Relaxed surfaces of TaNb2SnC2 (P63/mmc)

Miller indices refer to the conventional cell with roughly a = 3.2 Å, c = 18.8 Å. A slab's termination, or an adsorbate's site, needn't be the most stable one. Unless it was free, the lattice is the bulk crystal's, which may come from another functional.

A (0001) slab (16 C, 16 Nb, 8 Sn and 8 Ta atoms), relaxed in r2SCAN:
48
Lattice="3.1669 0 0 0 10.9706 0 0 0 34.4257" pbc="T T F"
Sn 0 0.119 7.407
Sn 1.583 8.171 7.422
Nb 0 1.822 9.844
Nb 0 7.319 9.833
Nb 1.583 10.046 9.844
Nb 1.583 4.574 9.859
C 1.583 0.922 11.024
C 0 3.679 11.014
C 1.583 6.378 11.036
C 0 9.117 11.041
Ta 1.583 2.748 12.325
Ta 0 5.482 12.333
Ta 1.583 8.218 12.334
Ta 0 10.967 12.33
C 0 1.825 13.612
C 1.583 4.571 13.631
C 0 7.309 13.625
C 1.583 10.05 13.623
Nb 1.583 0.919 14.849
Nb 0 3.645 14.855
Nb 1.583 6.395 14.853
Nb 0 9.143 14.851
Sn 0 -0.001 17.207
Sn 1.583 2.742 17.212
Sn 0 5.484 17.219
Sn 1.583 8.227 17.214
Nb 1.583 0.91 19.573
Nb 0 3.658 19.575
Nb 1.583 6.405 19.576
Nb 0 9.13 19.571
C 0 1.824 20.8
C 1.583 4.565 20.803
C 0 7.31 20.814
C 1.583 10.056 20.795
Ta 1.583 2.733 22.092
Ta 0 5.482 22.095
Ta 1.583 8.234 22.101
Ta 0 10.967 22.093
C 1.583 0.893 23.39
C 0 3.632 23.385
C 1.583 6.408 23.402
C 0 9.165 23.411
Nb 0 1.834 24.593
Nb 1.583 4.561 24.582
Nb 0 7.307 24.582
Nb 1.583 10.06 24.566
Sn 1.583 2.685 27.004
Sn 0 5.604 27.019
